Relaxed point defects in PN5S3F2 (R3m)

Each is one defect in a periodic cell, named by the atoms that it adds and removes. Nearby atoms may have rearranged, and its site needn't be the most stable one. Unless it was free, the lattice is the bulk crystal's, which may come from another functional.

One interstitial B atom (BF12N30P6S18, charge -1), loosely relaxed in r2SCAN+rVV10:
67
Lattice="0 0 -10.0539 9.386 5.419 -3.3513 0 -10.838 -3.3513" pbc="T T T"
F 7.535 -5.103 -15.662
S 5.601 -3.524 -14.135
S 7.986 -0.603 -13.213
S 4.338 -6.959 -13.041
N 5.645 -6.141 -12.57
B 7.136 1.929 -12.643
N 7.544 3.239 -12.461
N 7.887 -1.894 -12.274
N 7.791 0.763 -12.115
F 0.188 -8.564 -11.88
N 4.735 -2.727 -11.758
F 9.225 -3.941 -11.75
N 3.477 -7.211 -11.571
P 9.184 -2.402 -11.507
S 3.858 -3.86 -10.986
S 3.344 -8.594 -10.905
S 5.087 -1.378 -10.936
S 8.836 0.762 -10.798
F 1.259 -1.061 -10.574
F 7.198 -6.333 -10.52
N 0.138 -5.834 -10.353
N 2.608 -3.173 -10.262
N 3.745 -0.715 -10.347
N 4.768 2.404 -10.221
F 8.89 -2.523 -9.98
P 2.537 -1.643 -9.937
N 4.873 -4.348 -9.681
N 5.938 -1.907 -9.54
F 8.109 4.158 -9.266
S 1.365 -5.743 -9.133
S 5.901 -3.378 -9.054
S 5.54 1.465 -9.145
N 4.962 -7.666 -8.71
N 1.216 -7.252 -8.471
F 2.147 -1.403 -8.463
P 6.795 3.871 -8.516
N 6.606 2.331 -8.303
N 1 -4.581 -8.114
N 9.357 0.125 -8.116
N 4.337 1.119 -7.955
F 7.926 -6.065 -7.729
S 4.375 -6.619 -7.538
F 9.352 -3.791 -7.382
S 8.038 -0.178 -7.239
N 5.589 -5.914 -6.837
N 4.412 -2.838 -6.793
N 8.078 -1.709 -6.689
N 3.68 -7.711 -6.48
P 7.071 -6.319 -6.452
S 4.97 -1.544 -5.997
S 3.435 -3.84 -5.949
N 8.185 0.816 -5.867
F 1.297 -0.668 -5.717
N 2.181 -3.015 -5.385
N 3.763 -0.818 -5.202
P 2.37 -1.508 -5.001
S 5.345 1.704 -4.959
N 5.912 -2.156 -4.722
N 4.329 -4.27 -4.549
S 1.388 -5.64 -4.089
N 1.402 -7.184 -3.604
F 1.883 -1.246 -3.552
N 5.904 1.52 -3.381
P 0.057 -7.892 -3.222
S 4.218 1.672 -3.065
N 1.475 -4.708 -2.672
S 0.2 -4.241 -1.915

One interstitial B atom (BF12N30P6S18, atomic moments summing to 0.7 μB), loosely relaxed in r2SCAN+rVV10:
67
Lattice="0 0 -10.0539 9.386 5.419 -3.3513 0 -10.838 -3.3513" pbc="T T T"
F 7.095 -6.442 -15.175
F 9.355 -2.9 -15.195
S 5.748 -3.482 -14.097
S 4.141 -7.147 -12.997
S 8.138 -0.379 -12.808
F 7.811 -5.952 -12.469
N 5.315 -6.318 -12.333
N 8.143 -1.914 -12.323
P 6.721 -6.867 -11.904
N 4.615 -2.55 -11.795
N 3.244 -7.738 -11.657
N 8.157 0.538 -11.354
B 4.07 1.263 -11.187
S 5.577 -1.512 -11.091
S 3.623 -3.443 -10.755
F 1.271 -0.696 -10.847
F 6.961 -6.595 -10.406
N 3.651 0.132 -10.415
F 9.283 -2.996 -10.298
N 4.859 2.302 -10.299
N 0.164 -5.474 -10.184
P 2.566 -0.856 -10.001
N 2.882 -2.391 -9.845
N 6.236 -2.06 -9.757
N 4.676 -4.247 -9.74
S 1.518 -5.731 -9.315
S 5.913 1.469 -9.273
S 5.932 -3.497 -9.124
F 0.273 -9.343 -9.042
N 7.089 2.482 -8.933
N 1.426 -7.147 -8.554
F 1.949 -0.498 -8.613
P 0.091 -7.953 -8.412
N 9.324 0.009 -8.431
N 1.411 -4.588 -8.048
N 5.073 1.24 -7.829
S 7.966 -0.178 -7.573
S 4.16 -6.812 -7.498
S 0.039 -4.163 -7.472
S 3.729 1.912 -7.437
F 9.097 -3.818 -7.252
N 5.572 -6.054 -7.192
N 7.952 -1.605 -6.839
N 4.668 -2.711 -6.741
P 6.717 -6.922 -6.558
P 9.271 -2.427 -6.611
N 8.093 0.957 -6.285
N 3.56 -7.149 -5.969
S 3.728 -3.821 -6.033
S 2.951 -8.67 -5.892
S 5.067 -1.4 -5.875
F 1.249 -0.915 -5.662
N 2.416 -3.122 -5.404
N 3.741 -0.746 -5.23
P 2.45 -1.607 -4.985
N 4.514 2.532 -4.812
N 4.6 -4.33 -4.636
N 5.938 -2.027 -4.537
S 1.339 -5.752 -4.334
S 5.419 1.555 -3.911
F 8.05 4.332 -3.876
N 1.257 -7.245 -3.737
F 1.961 -1.442 -3.522
N 6.628 2.349 -3.194
N 1.363 -4.746 -2.942
N 4.321 1.126 -2.601
S 0.1 -4.037 -2.406

One interstitial B atom (BF12N30P6S18, charge +2, atomic moments summing to 0.7 μB), loosely relaxed in r2SCAN+rVV10:
67
Lattice="0 0 -10.0539 9.386 5.419 -3.3513 0 -10.838 -3.3513" pbc="T T T"
S 5.97 -3.713 -14.143
S 8.065 -0.3 -12.851
S 4.19 -6.799 -12.65
N 8.123 -1.826 -12.412
F 0.084 -8.319 -12.066
N 5.494 -6.037 -12.099
N 4.707 -2.791 -11.968
F 7.329 3.969 -11.95
P 6.642 -6.913 -11.462
N 7.8 0.536 -11.463
N 3.332 -7.306 -11.237
S 5.189 -1.432 -11.229
S 3.765 -3.797 -11.117
S 3.276 -8.773 -10.727
F 1.426 -0.737 -10.73
N 3.94 -0.684 -10.552
N 2.512 -3.008 -10.492
S 8.403 1.506 -10.464
F 9.347 -2.887 -10.377
P 2.638 -1.473 -10.149
F 7.008 -6.442 -10.04
N 4.649 2.645 -10.001
N 0.232 -5.195 -9.919
N 6.121 -1.973 -9.872
N 4.696 -4.234 -9.738
S 1.546 -5.916 -9.58
S 5.897 -3.381 -9.261
F 0.012 -9.381 -9.115
S 5.452 1.589 -9.073
N 1.418 -7.271 -8.809
F 7.978 4.332 -8.792
F 2.316 -1.236 -8.651
N 9.098 -0.015 -8.65
P 0.004 -7.98 -8.517
N 6.503 2.365 -8.117
N 4.293 1.045 -7.931
S 4.367 -6.845 -7.732
S 7.845 -0.378 -7.655
N 0.402 -3.315 -7.459
N 7.956 -1.909 -7.216
N 5.678 -6.186 -7.079
N 4.581 -2.797 -6.767
B 1.037 -2.458 -6.619
N 3.436 -7.374 -6.38
N 8.141 0.51 -6.219
S 3.954 -4.064 -6.034
N 1.671 -1.69 -5.808
S 5.231 -1.596 -5.81
N 4.766 2.637 -5.175
N 6.337 -2.362 -4.797
N 4.11 -1.198 -4.773
P 2.576 -0.996 -4.762
F 2.268 0.519 -4.779
N 4.698 -4.444 -4.665
S 1.211 -5.599 -4.648
S 5.701 1.577 -4.375
F 0.193 -9.225 -4.156
F 8.186 4.554 -3.975
N 1.259 -6.941 -3.775
N 7.04 2.302 -3.832
P 0.012 -7.857 -3.489
N 1.281 -4.332 -3.485
P 6.969 3.819 -3.403
F 2.077 -1.315 -3.345
N 4.83 1.195 -2.948
S 0.015 -4.034 -2.632
S 3.652 2.052 -2.424

One interstitial Al atom (AlF12N30P6S18, charge +3), loosely relaxed in r2SCAN+rVV10:
67
Lattice="0 0 -10.0539 9.386 5.419 -3.3513 0 -10.838 -3.3513" pbc="T T T"
F 7.287 -6.621 -15.448
N 9.175 0.106 -13.566
S 7.9 -0.701 -13.162
S 4.546 -7.195 -12.961
F 7.989 -5.972 -12.64
N 5.477 -6.009 -12.525
N 8.197 -2.096 -12.517
F 0.5 -8.635 -12.029
P 6.807 -6.311 -11.724
N 3.539 -7.55 -11.642
N 4.749 -3.115 -11.627
N 7.38 0.469 -11.374
Al 5.589 0.925 -11.07
S 5.66 -1.998 -10.996
F 2.206 -0.194 -10.925
S 3.575 -3.743 -10.657
S 8.599 1.114 -10.665
F 7.05 -5.257 -10.64
N 4.663 -0.623 -10.555
P 3.174 -1.014 -10.059
N 2.79 -2.512 -10.007
N 5.506 2.261 -9.758
F 0.636 -9.236 -9.482
N 6.209 -2.44 -9.5
N 4.438 -4.405 -9.359
S 1.131 -5.395 -9.251
N 1.433 -6.92 -8.89
S 5.678 -3.702 -8.751
P 0.271 -7.971 -8.721
F 2.875 -0.347 -8.709
N 8.982 -0.354 -8.56
N 4.446 -8.175 -8.327
S 6.315 1.797 -8.336
N 0.623 -4.645 -7.844
S 4.069 -6.714 -7.684
N 6.956 3.107 -7.719
F 7.808 -6.02 -7.599
S 7.755 -0.726 -7.535
N 5.034 1.282 -7.412
S 3.696 2.067 -7.35
F 0.198 -8.528 -7.297
N 5.349 -6.12 -6.95
P 6.757 -6.81 -6.827
N 4.424 -2.686 -6.833
N 8.106 -2.044 -6.702
N 3.011 -7.265 -6.415
N 7.783 0.553 -6.388
S 3.407 -3.76 -6.131
S 9.113 1.269 -6.011
S 4.955 -1.454 -5.901
S 3.32 -8.496 -5.566
N 2.187 -2.989 -5.462
F 1.184 -0.707 -5.238
N 3.712 -0.732 -5.178
N 4.288 -4.411 -4.802
P 2.4 -1.552 -4.845
S 1.094 -5.785 -4.571
N 5.789 -2.215 -4.62
S 5.516 -3.68 -4.208
S 5.511 1.75 -4.227
F 0.141 -9.413 -4.137
N 1.378 -7.225 -3.917
N 6.86 2.497 -3.891
P 0.166 -8.079 -3.372
F 2.163 -1.568 -3.314
N 1.047 -4.714 -3.228
N 4.734 1.681 -2.515

One interstitial Al atom (AlF12N30P6S18, charge +1), loosely relaxed in r2SCAN+rVV10:
67
Lattice="0 0 -10.0539 9.386 5.419 -3.3513 0 -10.838 -3.3513" pbc="T T T"
S 5.773 -3.524 -14.153
N 9.303 -0.071 -13.534
S 4.264 -6.829 -12.73
S 8.017 -0.13 -12.608
F 8.887 -3.542 -12.538
N 5.556 -6.089 -12.126
F 7.347 4.104 -12.043
F 0.031 -8.406 -11.854
N 4.786 -2.749 -11.783
N 3.391 -7.379 -11.366
N 8.158 1.201 -11.359
N 8.372 -1.314 -11.306
S 3.84 -3.796 -10.978
S 5.217 -1.398 -10.997
F 1.409 -0.822 -10.675
N 3.915 -0.618 -10.483
F 7.232 -6.621 -10.253
N 2.63 -3.004 -10.262
Al 9.117 0.072 -10.215
N 4.728 2.667 -10.169
P 2.657 -1.45 -10.029
N 4.8 -4.329 -9.659
N 6.005 -1.95 -9.564
S 1.405 -5.685 -9.379
S 5.625 1.605 -9.339
N 1.419 -7.258 -8.961
S 5.881 -3.408 -9.047
F 8.053 4.546 -9.044
F 2.3 -1.128 -8.556
N 6.854 2.355 -8.604
N 9.262 -0.055 -8.396
P 6.825 3.91 -8.364
P 0.096 -7.831 -8.337
S 0.229 -3.402 -8.294
N 4.633 1.098 -8.031
N 1.229 -4.83 -7.914
S 4.225 -6.833 -7.702
S 7.852 -0.354 -7.505
S 3.511 2.01 -7.477
F 9.368 -3.882 -7.298
F 0.362 -8.611 -7.035
N 5.518 -6.169 -7.014
N 7.981 -1.822 -6.93
N 4.623 -2.761 -6.78
P 9.362 -2.512 -6.612
N 3.296 -7.426 -6.369
N 7.995 0.715 -6.227
S 3.671 -3.827 -6.013
S 5.098 -1.459 -5.935
S 9.33 1.276 -5.68
F 1.342 -0.757 -5.598
N 2.372 -3.072 -5.418
N 3.834 -0.781 -5.218
N 4.661 2.667 -5.161
P 2.494 -1.564 -4.967
N 4.55 -4.314 -4.622
N 6.037 -2.098 -4.641
S 5.602 1.604 -4.384
S 1.353 -5.727 -4.258
F 8.004 4.602 -4.153
N 6.931 2.344 -3.836
N 1.307 -7.184 -3.646
F 2.058 -1.408 -3.489
P 6.852 3.87 -3.437
N 1.264 -4.643 -2.965
N 4.75 1.175 -2.964
S 3.554 1.999 -2.43

One interstitial Al atom (AlF12N30P6S18, charge -1), loosely relaxed in r2SCAN+rVV10:
67
Lattice="0 0 -10.0539 9.386 5.419 -3.3513 0 -10.838 -3.3513" pbc="T T T"
F 7.243 -6.368 -15.431
S 5.801 -3.451 -14.224
N 4.644 -8.056 -13.561
N 9.155 -0.234 -13.626
S 7.747 -0.263 -12.77
S 4.267 -6.715 -12.723
F 8.785 -3.671 -12.288
N 5.628 -6.012 -12.219
F 0.12 -8.503 -12.003
N 4.637 -2.653 -11.877
S 9.381 1.706 -11.523
N 3.492 -7.26 -11.311
N 7.997 0.731 -11.29
S 4.986 -1.236 -11.162
S 3.917 -3.775 -10.94
S 3.485 -8.739 -10.84
F 1.181 -1.167 -10.558
N 3.627 -0.567 -10.611
N 9.008 -2.145 -10.22
Al 9.112 -0.368 -10.142
N 2.772 -3.085 -10.039
P 2.559 -1.534 -9.967
N 5.123 -4.183 -9.791
N 5.864 -1.632 -9.743
S 1.237 -5.912 -9.459
S 5.51 1.655 -9.431
S 6.075 -3.088 -9.252
F 8.086 4.403 -9.226
N 1.332 -7.442 -9.072
N 6.721 2.347 -8.628
F 2.248 -1.138 -8.503
P 6.841 3.9 -8.468
N 9.269 0.151 -8.281
N 4.483 1.119 -8.149
P 0.349 -8.207 -8.042
N 1.08 -5.068 -7.957
S 4.229 -6.738 -7.841
F 1.261 -9.406 -7.582
F 7.962 -6.06 -7.555
F 9.372 -3.8 -7.486
S 7.892 -0.181 -7.359
N 5.471 -5.964 -7.168
F 7.339 4.224 -7.04
N 4.668 -2.677 -6.858
N 8.037 -1.719 -6.884
P 6.789 -6.737 -6.815
N 3.292 -7.236 -6.487
S 3.719 -3.76 -6.103
N 7.992 0.81 -6.054
S 5.121 -1.374 -6.002
S 3.478 -8.635 -5.85
F 1.351 -0.777 -5.754
N 2.469 -3.012 -5.427
N 3.839 -0.666 -5.332
S 9.343 1.176 -5.302
N 4.737 2.732 -5.194
P 2.525 -1.487 -5.056
N 4.644 -4.301 -4.747
N 5.989 -2.001 -4.669
S 5.657 1.719 -4.298
S 1.344 -5.566 -4.123
N 1.353 -7.132 -3.73
N 6.886 2.553 -3.677
F 2.058 -1.283 -3.596
P 0.021 -7.881 -3.368
N 4.666 1.325 -2.961
N 1.272 -4.679 -2.739

One interstitial Al atom (AlF12N30P6S18, charge -3), loosely relaxed in r2SCAN+rVV10:
67
Lattice="0 0 -10.0539 9.386 5.419 -3.3513 0 -10.838 -3.3513" pbc="T T T"
S 4.716 -7.337 -13.059
S 8.046 -0.155 -12.69
N 5.717 -6.228 -12.541
N 7.01 3.299 -12.508
N 8.15 -1.685 -12.187
P 7.208 -6.637 -12.067
F 0.462 -8.819 -11.812
F 7.786 -5.212 -11.763
N 4.688 -2.654 -11.825
N 3.784 -7.669 -11.709
N 8.23 0.825 -11.338
S 3.666 -3.71 -11.144
Al 7.332 2.467 -10.986
S 5.169 -1.379 -10.937
F 1.442 -0.582 -10.765
N 2.352 -2.921 -10.657
N 0.012 -5.358 -10.285
N 3.898 -0.761 -10.179
P 2.512 -1.469 -10.09
N 5.535 2.088 -10.107
N 4.455 -4.232 -9.724
N 6.086 -2.119 -9.689
N 8.074 3.293 -9.567
S 1.543 -5.488 -9.542
S 5.728 -3.536 -9.171
N 1.524 -7.046 -9.059
F 0.255 -9.123 -8.967
S 5.997 1.021 -8.845
F 1.967 -1.339 -8.648
P 0.207 -7.651 -8.459
N 1.517 -4.487 -8.283
N 8.907 -0.185 -7.961
N 4.724 0.742 -7.878
S 4.4 -6.893 -7.758
S 3.628 1.812 -7.6
N 5.545 -5.84 -7.403
F 9.337 -3.766 -7.339
S 0.333 -4.897 -7.186
F 7.136 3.771 -7.196
F 0.26 -8.059 -6.948
S 7.751 -0.485 -6.888
N 4.522 -2.734 -6.811
P 6.887 -6.307 -6.649
N 3.67 -7.225 -6.266
S 3.59 -3.851 -6.073
N 8.081 -1.897 -6.123
S 3.161 -8.698 -5.921
F 7.337 -4.959 -5.945
S 4.86 -1.403 -5.935
F 1.056 -0.958 -5.735
N 7.817 0.722 -5.734
N 3.494 -0.668 -5.534
N 2.396 -3.117 -5.27
S 9.205 1.28 -5.272
P 2.296 -1.572 -5.075
N 5.081 2.599 -4.944
N 4.593 -4.419 -4.791
N 5.531 -1.963 -4.486
F 7.992 4.587 -4.425
S 5.583 -3.461 -4.094
S 5.314 1.245 -4.086
S 1.046 -5.634 -4.037
F 1.877 -1.305 -3.603
N 1.322 -7.132 -3.471
P 0.089 -7.982 -3.009
N 4.122 0.967 -3.049
N 1.09 -4.591 -2.721

One interstitial Al atom (AlF12N30P6S18, charge -2, atomic moments summing to 0.7 μB), loosely relaxed in r2SCAN+rVV10:
67
Lattice="0 0 -10.0539 9.386 5.419 -3.3513 0 -10.838 -3.3513" pbc="T T T"
S 5.74 -3.383 -14.116
S 4.21 -6.908 -12.69
F 9.381 -3.717 -12.496
S 7.954 0.009 -12.545
N 5.561 -6.076 -12.317
F 0.051 -8.63 -12.138
N 8.127 -1.555 -12.126
N 4.45 -2.784 -11.824
F 6.416 3.653 -11.804
N 3.491 -7.274 -11.207
N 7.909 0.945 -11.238
S 3.812 -3.999 -11.013
S 5.075 -1.463 -11.026
S 9.383 1.667 -10.866
F 7.473 -6.364 -10.624
S 3.645 -8.67 -10.504
N 3.888 -0.713 -10.342
F 1.604 0.135 -10.175
N 1.826 -2.458 -10.058
N 0.057 -4.919 -9.96
N 4.606 2.514 -10.005
N 4.733 -4.41 -9.773
N 6.042 -2.076 -9.777
P 2.462 -1.107 -9.764
Al 0.138 -2.964 -9.707
F 8.003 4.49 -9.518
S 5.92 -3.535 -9.207
S 5.583 1.544 -9.15
S 1.469 -5.466 -9.121
N 1.428 -7.074 -8.985
N 6.852 2.401 -8.607
P 6.86 3.96 -8.608
P 0.079 -7.721 -8.511
N 9.212 -0.107 -8.535
F 2.497 -0.771 -8.23
S 4.557 -6.789 -7.789
N 4.685 1.174 -7.761
N 1.233 -4.857 -7.604
F 8.965 -3.867 -7.633
S 7.907 -0.283 -7.613
N 5.844 -6.028 -7.288
F 0.168 -8.226 -7.035
N 4.624 -2.709 -6.772
P 9.257 -2.578 -6.834
N 7.959 -1.698 -6.829
N 3.72 -7.318 -6.407
P 7.063 -6.574 -6.396
N 8.111 0.863 -6.346
S 3.723 -3.824 -6.017
S 4.997 -1.359 -5.947
F 7.562 -5.232 -5.735
F 1.156 -0.954 -5.527
N 3.649 -0.7 -5.365
N 2.442 -3.128 -5.319
N 4.992 2.697 -5.241
P 2.437 -1.604 -4.961
N 4.668 -4.318 -4.674
N 5.83 -1.916 -4.552
S 1.263 -5.891 -4.54
S 5.68 1.462 -4.376
N 1.24 -7.403 -3.981
N 8.193 3.438 -3.618
F 2.067 -1.417 -3.461
N 4.592 0.997 -3.211
N 1.369 -4.925 -3.109
S 0.149 -4.157 -2.551
S 3.601 2.027 -2.604

One interstitial Al atom (AlF12N30P6S18, atomic moments summing to 0.7 μB), loosely relaxed in r2SCAN+rVV10:
67
Lattice="0 0 -10.0539 9.386 5.419 -3.3513 0 -10.838 -3.3513" pbc="T T T"
F 7.316 -6.53 -15.419
S 5.819 -3.407 -14.179
N 4.654 -8.055 -13.569
N 9.128 -0.205 -13.562
S 4.258 -6.714 -12.737
S 7.798 -0.169 -12.695
F 8.902 -3.669 -12.436
N 5.598 -6.017 -12.187
F 0.067 -8.442 -11.954
N 4.638 -2.67 -11.844
N 3.44 -7.268 -11.351
N 8.055 0.768 -11.287
S 5.004 -1.263 -11.121
S 3.469 -8.74 -10.861
S 3.874 -3.775 -10.926
F 1.197 -1.09 -10.601
N 3.662 -0.564 -10.581
N 8.978 -2.151 -10.368
Al 9.152 -0.398 -10.155
N 2.709 -3.062 -10.066
P 2.546 -1.503 -9.978
N 5.031 -4.206 -9.736
N 5.878 -1.683 -9.705
S 1.3 -5.866 -9.431
S 5.518 1.663 -9.429
S 6.016 -3.143 -9.197
F 8.066 4.456 -9.187
N 1.398 -7.398 -9.119
N 6.748 2.358 -8.656
N 4.685 -8.076 -8.543
F 2.213 -1.112 -8.518
P 6.828 3.913 -8.449
N 9.278 0.121 -8.329
P 0.4 -8.215 -8.134
S 0.087 -3.67 -8.114
N 4.507 1.138 -8.137
N 1.116 -5.057 -7.928
S 4.228 -6.717 -7.781
F 1.318 -9.381 -7.638
F 7.981 -6.129 -7.551
S 7.873 -0.206 -7.454
F 9.319 -3.784 -7.432
N 5.502 -6.023 -7.088
F 7.306 4.213 -7.01
N 8.008 -1.691 -6.88
P 6.822 -6.821 -6.805
N 4.682 -2.662 -6.821
P 9.371 -2.446 -6.68
N 3.28 -7.251 -6.442
N 7.98 0.838 -6.161
S 3.757 -3.763 -6.067
S 5.101 -1.346 -5.969
S 3.484 -8.655 -5.82
F 1.317 -0.832 -5.735
S 9.322 1.246 -5.478
N 2.481 -3.044 -5.401
N 3.801 -0.668 -5.311
P 2.503 -1.514 -5.035
N 4.684 -4.28 -4.709
N 5.981 -1.952 -4.626
S 5.59 1.713 -4.347
S 1.351 -5.619 -4.189
N 6.886 2.475 -3.755
N 1.331 -7.143 -3.715
F 2.028 -1.319 -3.576
N 4.666 1.316 -2.967
N 1.252 -4.685 -2.8

One interstitial Al atom (AlF12N30P6S18, charge +2, atomic moments summing to 0.7 μB), loosely relaxed in r2SCAN+rVV10:
67
Lattice="0 0 -10.0539 9.386 5.419 -3.3513 0 -10.838 -3.3513" pbc="T T T"
F 6.617 -7.005 -14.949
S 5.845 -3.362 -14.13
N 9.346 0.034 -13.501
S 7.958 -0.231 -12.692
S 4.171 -6.79 -12.398
F 9.295 -3.82 -12.431
F 0.021 -9.08 -12.128
N 5.521 -6.088 -11.991
N 7.971 -1.7 -12.036
P 9.335 -2.443 -11.75
N 4.544 -2.168 -11.794
P 6.841 -6.886 -11.665
N 8.046 0.805 -11.312
N 3.385 -7.348 -11.029
S 3.733 -3.379 -10.996
S 4.944 -0.917 -10.928
Al 3.106 1.793 -10.754
N 3.279 -0.057 -10.462
F 9.352 -2.942 -10.283
F 7.31 -6.611 -10.228
N 2.623 -2.667 -10.106
P 2.185 -1.173 -10.122
N 4.851 -3.952 -9.85
N 4.53 2.615 -9.868
N 5.512 -1.413 -9.465
S 1.362 -5.693 -9.372
S 5.707 -2.925 -9.078
F 7.996 4.615 -9.065
S 5.591 1.587 -9.046
N 1.321 -7.177 -8.769
F 1.502 -0.864 -8.781
N 6.87 2.408 -8.634
N 1.331 -4.661 -8.005
S 4.38 -6.669 -7.774
F 9.081 -4.09 -7.709
S 8.338 -0.496 -7.67
N 4.712 1.182 -7.68
S 0.015 -4.091 -7.425
N 5.656 -5.997 -7.067
S 3.641 2.101 -7.012
N 4.713 -2.752 -6.804
N 8.379 -1.82 -6.782
N 3.438 -7.266 -6.494
F 8.094 -6.157 -6.469
N 8.394 0.751 -6.516
P 6.769 -6.923 -6.438
S 3.781 -3.822 -6.004
S 5.147 -1.386 -6.021
F 1.349 -0.86 -5.736
N 2.513 -3.075 -5.358
N 3.841 -0.683 -5.418
N 4.882 2.816 -5.23
N 0.407 -5.824 -5.105
P 2.557 -1.525 -5.059
N 6.02 -1.937 -4.653
N 4.713 -4.268 -4.619
S 5.804 1.71 -4.417
S 1.687 -6.115 -4.232
N 1.596 -7.945 -3.766
N 7.017 2.484 -3.707
F 2.133 -1.271 -3.59
P 0.082 -8.35 -3.424
N 4.812 1.19 -3.14
S 3.411 1.969 -3.004
N 1.539 -5.362 -2.77
S 0.325 -4.44 -2.392
F 0.988 -0.969 -1.015

One interstitial Ag atom (AgF12N30P6S18, charge +1), loosely relaxed in r2SCAN+rVV10:
67
Lattice="0 0 -10.0539 9.386 5.419 -3.3513 0 -10.838 -3.3513" pbc="T T T"
F 7.462 -6.177 -15.488
F 9.309 -2.623 -14.938
S 5.741 -3.481 -14.082
N 4.62 -8.109 -13.447
S 4.168 -6.801 -12.598
F 7.928 -6.141 -12.572
S 7.988 -0.387 -12.564
F 9.295 -3.963 -12.223
N 5.465 -6.075 -11.972
N 8.028 -1.823 -11.874
P 6.814 -6.867 -11.792
N 4.438 -2.763 -11.779
P 9.373 -2.578 -11.568
N 8.054 0.739 -11.271
N 3.346 -7.431 -11.225
S 5.098 -1.482 -11.024
S 3.432 -3.695 -10.931
F 1.467 -0.394 -10.903
Ag -0.001 -3.242 -10.508
N 2.186 -2.745 -10.378
N 3.924 -0.647 -10.307
P 2.488 -1.212 -10.086
N -0.001 -5.548 -10.04
N 6.001 -2.13 -9.725
N 4.27 -4.146 -9.532
S 5.618 1.663 -9.377
S 1.393 -5.852 -9.224
S 5.592 -3.466 -9.073
N 6.9 2.443 -8.806
F 1.975 -0.841 -8.677
N 1.354 -7.333 -8.63
N 9.349 -0.263 -8.591
N 4.767 1.142 -7.974
N 1.339 -4.807 -7.869
S 7.961 -0.425 -7.763
S 4.266 -6.892 -7.684
F 7.858 -5.763 -7.689
S 3.608 1.968 -7.367
S 0.02 -4.184 -7.342
N 5.436 -6.054 -6.963
F 7.375 4.22 -7.016
N 7.984 -1.788 -6.925
P 6.893 -6.587 -6.81
F 9.381 -3.883 -6.813
F 0.023 -8.465 -6.745
N 4.748 -2.651 -6.747
N 8.026 0.815 -6.564
N 3.365 -7.556 -6.392
P 9.34 -2.404 -6.409
S 9.354 1.539 -6.251
S 3.733 -3.722 -6.06
S 5.208 -1.373 -5.857
F 1.45 -0.633 -5.693
N 2.425 -2.945 -5.542
N 3.925 -0.696 -5.152
N 4.936 2.673 -5.095
P 2.558 -1.463 -5.021
N 4.531 -4.238 -4.627
N 6.075 -2.058 -4.536
S 1.354 -5.837 -4.412
S 5.958 1.754 -4.251
N 7.208 2.718 -3.735
F 2.038 -1.34 -3.563
N 1.306 -7.145 -3.493
N 1.316 -4.531 -3.279
N 5.145 1.311 -2.838
S 3.803 1.954 -2.386

One interstitial Ag atom (AgF12N30P6S18, charge +3), loosely relaxed in r2SCAN+rVV10:
67
Lattice="0 0 -10.0539 9.386 5.419 -3.3513 0 -10.838 -3.3513" pbc="T T T"
F 9.356 -3.393 -15.741
F 7.222 -6.662 -15.162
S 7.972 -0.5 -13.057
S 4.278 -6.915 -12.688
N 8.026 -1.921 -12.356
F 7.881 -5.678 -12.024
N 5.386 -6.135 -11.839
N 4.712 -2.61 -11.839
N 8.017 0.646 -11.763
N 3.3 -7.648 -11.498
P 6.817 -6.657 -11.505
S 9.342 1.295 -11.315
S 3.71 -3.646 -11.065
S 5.162 -1.312 -10.98
N 2.403 -2.877 -10.563
N 0.018 -5.683 -10.489
F 1.39 -0.569 -10.533
N 3.909 -0.642 -10.251
N 4.979 2.682 -10.124
F 7.122 -6.522 -10.002
P 2.551 -1.406 -9.99
F 0.068 -9.3 -9.699
S 1.425 -5.878 -9.663
N 6.111 -1.941 -9.704
N 4.535 -4.065 -9.637
S 5.982 1.762 -9.265
S 5.814 -3.355 -9.129
N 1.378 -7.281 -8.924
P 0.02 -8.079 -8.768
N 7.221 2.727 -8.692
N 4.695 -7.948 -8.466
F 2.181 -1.349 -8.492
N 1.318 -4.706 -8.386
N 9.336 0.084 -8.399
F 9.378 -3.706 -8.008
N 5.165 1.316 -7.86
S 4.238 -6.672 -7.569
S 7.922 -0.246 -7.523
S 3.772 1.885 -7.466
F -0.001 -8.789 -7.409
F 8.009 -5.902 -7.158
N 7.998 -1.779 -7.139
P 9.36 -2.569 -6.98
N 5.495 -5.974 -6.878
N 4.359 -2.744 -6.754
P 6.852 -6.735 -6.606
N 3.342 -7.326 -6.276
N 8.047 0.681 -6.141
S 5.097 -1.532 -5.958
S 3.357 -3.641 -5.859
S 9.385 1.204 -5.532
Ag 0.001 -3.075 -5.438
N 2.138 -2.652 -5.306
F 1.557 -0.202 -5.197
N 4.037 -0.768 -5.041
N 6.111 -2.304 -4.822
P 2.584 -1.232 -4.717
N 4.176 -4.091 -4.468
S 5.71 1.858 -4.357
S 1.347 -5.671 -4.225
S 5.606 -3.581 -4.112
N 6.992 2.627 -3.807
N 1.331 -7.178 -3.738
F 2.298 -1.134 -3.211
N 4.864 1.349 -2.971
N 1.321 -4.675 -2.87
S 3.605 2.066 -2.419
